Relaxed surfaces of K2BeH4 (Pnma)

Miller indices refer to the conventional cell with roughly a = 7.3 Å, b = 5.5 Å, c = 9.8 Å. A slab's termination, or an adsorbate's site, needn't be the most stable one. Unless it was free, the lattice is the bulk crystal's, which may come from another functional.

A (001) slab (8 Be, 32 H and 16 K atoms), relaxed in r2SCAN:
56
Lattice="5.5253 0 0 0 7.5285 0 0 0 33.621" pbc="T T F"
K 1.381 3.446 7.853
H 2.961 1.422 8.148
H 5.327 1.422 8.148
H 4.144 3.477 8.599
Be 4.144 2.005 8.726
K 4.144 6.567 8.723
H 1.381 5.895 8.903
H 4.144 1.581 10.144
Be 1.381 5.552 10.321
K 1.381 1.153 10.486
H 1.381 4.114 10.523
H 0.202 6.132 10.955
H 2.561 6.132 10.955
K 4.144 3.904 11.326
K 4.144 0.134 12.629
H 0.197 2.361 12.948
H 2.566 2.361 12.948
K 1.381 4.924 13.44
H 1.381 0.377 13.483
Be 1.381 1.828 13.596
H 4.144 5.243 13.798
H 1.381 2.271 14.985
Be 4.144 5.685 15.189
K 4.144 2.585 15.336
H 4.144 7.133 15.3
H 2.96 5.151 15.839
H 5.327 5.151 15.839
K 1.381 7.392 16.164
K 1.381 3.628 17.457
H 2.96 1.387 17.782
H 5.327 1.387 17.782
H 4.144 3.369 18.321
K 4.144 6.349 18.285
Be 4.144 1.92 18.432
H 1.381 6.035 18.636
H 4.144 1.479 19.823
Be 1.381 5.592 20.025
H 1.381 4.142 20.138
K 1.381 1.159 20.181
H 0.197 6.125 20.673
H 2.566 6.125 20.673
K 4.144 3.899 20.992
K 4.144 0.139 22.295
H 0.202 2.368 22.666
H 2.561 2.368 22.666
H 1.381 0.35 23.098
K 1.381 4.918 23.135
Be 1.381 1.788 23.3
H 4.144 5.345 23.477
H 1.381 2.131 24.718
K 4.144 2.803 24.898
Be 4.144 5.77 24.895
H 4.144 7.242 25.022
H 2.961 5.186 25.473
H 5.327 5.186 25.473
K 1.381 7.21 25.768

A (210) slab (16 Be, 64 H and 32 K atoms), relaxed in r2SCAN:
112
Lattice="9.6794 0 0 0 13.3713 0 0 0 28.5776" pbc="T T F"
H 7.78 5.938 7.98
H 6.739 12.623 7.98
H 4.496 0.102 8.53
H 0.344 6.788 8.53
K 8.132 3.483 8.689
K 6.387 10.169 8.689
Be 8.641 6.648 8.911
Be 5.878 13.334 8.911
H 6.481 1.272 9.215
H 8.038 7.958 9.215
H 1.068 3.029 9.25
H 3.771 9.715 9.25
K 5.741 6.342 9.584
K 8.778 13.027 9.584
K 3.856 2.286 9.868
K 0.984 8.971 9.868
H 8.593 5.872 10.187
H 5.926 12.558 10.187
H 1.445 0.901 10.267
H 3.394 7.586 10.267
Be 0.858 2.224 10.432
K 1.617 5.475 10.434
Be 3.982 8.909 10.432
K 3.223 12.16 10.434
H 9.123 2.064 10.746
H 5.396 8.75 10.746
H 6.274 3.836 10.799
H 8.245 10.522 10.799
H 4.192 4.673 11.511
H 0.648 11.358 11.511
H 1.489 2.885 11.554
H 3.351 9.571 11.554
K 6.653 1.253 11.877
Be 5.582 4.451 11.922
K 7.866 7.939 11.877
Be 8.937 11.136 11.922
H 6.182 5.742 12.218
H 8.337 12.428 12.218
H 3.963 0.911 12.269
H 0.877 7.596 12.269
K 8.71 4.108 12.545
K 5.809 10.793 12.545
K 0.981 0.462 12.961
K 3.858 7.148 12.961
H 5.695 3.61 13.103
H 8.824 10.295 13.103
H 1.441 5.513 13.236
H 3.399 12.199 13.236
Be 4.061 0.099 13.466
Be 0.778 6.785 13.466
K 3.065 3.361 13.615
K 1.774 10.047 13.615
H 9.073 6.532 13.841
H 5.446 13.218 13.841
H 8.242 1.662 14.015
H 6.277 8.348 14.015
H 3.402 0.785 14.563
H 1.438 7.47 14.563
H 0.606 2.601 14.736
H 4.234 9.286 14.736
K 6.614 5.771 14.963
K 7.905 12.457 14.963
Be 8.901 2.348 15.111
Be 5.618 9.033 15.111
H 8.238 3.62 15.342
H 6.281 10.305 15.342
H 3.985 5.523 15.474
H 0.855 12.208 15.474
K 5.821 1.985 15.617
K 8.698 8.671 15.617
K 0.969 5.025 16.032
K 3.87 11.71 16.032
H 8.803 1.536 16.309
H 5.716 8.222 16.309
H 3.497 3.39 16.36
H 1.342 10.076 16.36
K 1.814 1.194 16.7
Be 4.097 4.682 16.655
K 3.026 7.879 16.7
Be 0.743 11.367 16.655
H 8.191 6.247 17.024
H 6.329 12.933 17.024
H 5.488 4.46 17.067
H 9.031 11.145 17.067
H 4.283 0.383 17.832
H 3.406 5.297 17.778
H 0.557 7.068 17.832
H 1.434 11.982 17.778
Be 5.697 0.223 18.145
K 8.062 3.658 18.144
Be 8.822 6.909 18.145
K 6.457 10.344 18.144
H 6.285 1.546 18.31
H 8.234 8.232 18.31
H 1.086 3.261 18.391
H 3.753 9.946 18.391
K 8.695 0.161 18.71
K 5.824 6.847 18.71
K 3.938 2.791 18.994
K 0.901 9.476 18.994
H 8.611 6.103 19.327
H 5.908 12.789 19.327
H 1.641 1.175 19.363
H 3.198 7.86 19.363
Be 1.039 2.484 19.667
Be 3.801 9.17 19.667
K 1.548 5.65 19.889
K 3.292 12.335 19.889
H 9.335 2.345 20.047
H 5.184 9.03 20.047
H 1.9 3.195 20.597
H 2.94 9.881 20.597

A (100) slab (8 Be, 32 H and 16 K atoms), relaxed in r2SCAN:
56
Lattice="5.5253 0 0 0 9.6794 0 0 0 30.8542" pbc="T T F"
K 1.381 3.094 7.919
H 1.381 5.64 8.377
H 2.945 1.577 9.161
H 5.343 1.577 9.161
K 1.381 8.488 9.207
H 4.144 9.183 9.26
Be 4.144 0.902 9.648
Be 1.381 5.566 9.834
H 1.381 4.174 10.273
H 0.22 6.217 10.388
H 2.542 6.217 10.388
K 4.144 4.029 10.635
H 4.144 1.015 11.114
K 1.381 1.779 11.513
K 4.144 7.934 11.671
H 1.381 8.813 12.012
K 1.381 5.77 12.904
H 2.964 3.353 13.123
H 5.324 3.353 13.123
H 4.144 5.393 13.172
Be 1.381 8.889 13.466
Be 4.144 4.015 13.651
H 1.381 0.589 13.94
H 0.195 8.231 13.98
H 2.568 8.231 13.98
K 4.144 0.932 14.262
H 4.144 3.929 15.097
K 1.381 3.044 15.331
K 4.144 6.636 15.523
H 1.381 5.75 15.758
K 1.381 8.748 16.592
H 2.957 1.449 16.874
H 5.331 1.449 16.874
H 4.144 9.091 16.915
Be 1.381 5.665 17.203
Be 4.144 0.79 17.388
H 1.381 4.287 17.682
H 0.201 6.326 17.732
H 2.561 6.326 17.732
K 4.144 3.909 17.95
H 4.144 0.866 18.842
K 1.381 1.746 19.183
K 4.144 7.901 19.341
H 1.381 8.665 19.74
K 1.381 5.651 20.219
H 2.983 3.462 20.466
H 5.305 3.462 20.466
H 4.144 5.505 20.582
Be 4.144 4.113 21.021
Be 1.381 8.777 21.206
H 1.381 0.497 21.594
K 4.144 1.192 21.647
H 0.183 8.103 21.693
H 2.58 8.103 21.693
H 4.144 4.039 22.478
K 4.144 6.586 22.936

A (102) slab (12 Be, 48 H and 24 K atoms), relaxed in r2SCAN:
84
Lattice="5.5253 0 0 0 17.8998 0 0 0 27.4646" pbc="T T F"
H 4.144 0.753 7.988
K 4.144 15.94 8.094
K 4.144 3.444 8.289
H 1.381 10.748 8.382
H 1.381 8.304 8.536
K 4.144 11.249 8.491
H 1.381 3.475 8.955
K 4.144 7.524 9.125
Be 1.381 9.567 9.23
H 2.98 13.723 9.215
H 5.308 13.723 9.215
Be 4.144 0.516 9.423
H 0.162 5.415 9.629
H 2.601 5.415 9.629
Be 1.381 4.637 9.823
H 2.991 17.596 9.767
H 5.297 17.596 9.767
H 0.194 9.634 10.102
H 2.569 9.634 10.102
Be 4.144 13.742 10.087
H 4.144 1.724 10.22
K 1.381 15.59 10.394
K 1.381 1.551 10.851
H 4.144 12.544 10.917
H 4.144 14.955 10.859
K 1.381 12.062 11.081
H 1.381 4.234 11.245
K 1.381 7.269 11.451
K 4.144 4.303 11.771
H 4.144 7.347 11.973
K 4.144 10.007 12.348
K 4.144 17.426 12.395
H 1.381 16.947 12.592
H 1.381 14.536 12.786
H 2.959 2.012 13.136
H 5.329 2.012 13.136
H 1.381 9.779 13.196
Be 4.144 6.965 13.386
K 4.144 13.88 13.371
Be 1.381 15.805 13.5
H 2.957 6.171 13.646
H 5.331 6.171 13.646
H 0.195 11.729 13.819
H 2.568 11.729 13.819
Be 4.144 2.094 13.965
K 1.381 4.02 14.094
Be 1.381 10.935 14.078
H 4.144 8.121 14.269
H 0.196 15.888 14.328
H 2.566 15.888 14.328
H 4.144 3.364 14.678
H 4.144 0.953 14.872
K 1.381 0.474 15.07
K 1.381 7.893 15.117
H 1.381 10.553 15.492
K 1.381 13.597 15.694
K 4.144 10.631 16.014
H 4.144 13.665 16.22
K 4.144 5.838 16.384
H 1.381 5.356 16.547
H 1.381 2.945 16.606
K 4.144 16.349 16.613
K 4.144 2.309 17.071
H 1.381 16.175 17.245
Be 1.381 4.158 17.377
H 2.957 8.266 17.363
H 5.331 8.266 17.363
Be 4.144 13.263 17.642
H 0.228 0.304 17.698
H 2.535 0.304 17.698
H 2.925 12.484 17.836
H 5.363 12.484 17.836
Be 1.381 17.384 18.041
H 0.217 4.176 18.25
H 2.545 4.176 18.25
Be 4.144 8.333 18.235
K 1.381 10.376 18.34
H 4.144 14.424 18.51
H 4.144 9.596 18.928
K 1.381 6.651 18.973
H 4.144 7.152 19.083
K 1.381 14.455 19.176
K 1.381 1.96 19.371
H 1.381 17.147 19.476
